Relaxed surfaces of Sc3SeS2 (Immm)

Miller indices refer to the conventional cell with roughly a = 3.7 Å, b = 5.2 Å, c = 11.1 Å. A slab's termination, or an adsorbate's site, needn't be the most stable one. Unless it was free, the lattice is the bulk crystal's, which may come from another functional.

A (010) slab (10 S, 15 Sc and 5 Se atoms), relaxed in PBEsol:
30
Lattice="3.6936 0 0 0 11.1258 0 0 0 25.3604" pbc="T T F"
Se 1.847 5.563 7.122
S 1.847 1.829 7.322
S 1.847 9.297 7.322
Sc 0 0 7.571
Sc 0 3.601 7.676
Sc 0 7.524 7.676
Sc 1.847 5.563 9.912
Sc 1.847 2.013 9.989
Sc 1.847 9.113 9.989
Se 0 0 10.093
S 0 3.759 10.137
S 0 7.367 10.137
Sc 0 0 12.68
S 1.847 1.81 12.68
Sc 0 3.565 12.68
Se 1.847 5.563 12.68
Sc 0 7.561 12.68
S 1.847 9.316 12.68
S 0 3.759 15.223
S 0 7.367 15.223
Se 0 0 15.267
Sc 1.847 2.013 15.371
Sc 1.847 5.563 15.448
Sc 1.847 9.113 15.371
Sc 0 3.601 17.684
Sc 0 7.524 17.684
Sc 0 0 17.79
S 1.847 1.829 18.038
S 1.847 9.297 18.038
Se 1.847 5.563 18.239

A (103) slab (10 S, 15 Sc and 5 Se atoms), relaxed in PBEsol:
30
Lattice="5.2302 0 0 -2.6151 7.8512 0 0 0 25.5863" pbc="T T F"
Se 0 5.244 7.217
S 0 0.015 7.398
S 2.615 2.636 7.442
Sc 0 2.552 7.725
Sc 2.615 5.264 7.74
Sc 2.615 0.083 7.782
Sc 2.615 7.748 10.023
Sc 2.615 2.644 10.092
Sc 0 5.355 10.079
S 2.615 0.056 10.238
S 2.615 5.212 10.157
Se 0 2.623 10.296
Sc 2.615 5.172 12.616
Se 0 0.032 12.793
Sc 2.615 0.032 12.793
S 2.615 2.628 12.828
S 0 5.287 12.759
Sc 0 2.743 12.97
S 2.615 0.007 15.348
Se 2.615 5.292 15.29
S 0 2.703 15.429
Sc 2.615 2.56 15.507
Sc 0 5.27 15.494
Sc 0 0.167 15.563
Sc 0 2.651 17.847
Sc 0 7.832 17.805
Sc 2.615 5.363 17.861
S 0 5.279 18.145
S 0 0.049 18.188
Se 2.615 2.67 18.369
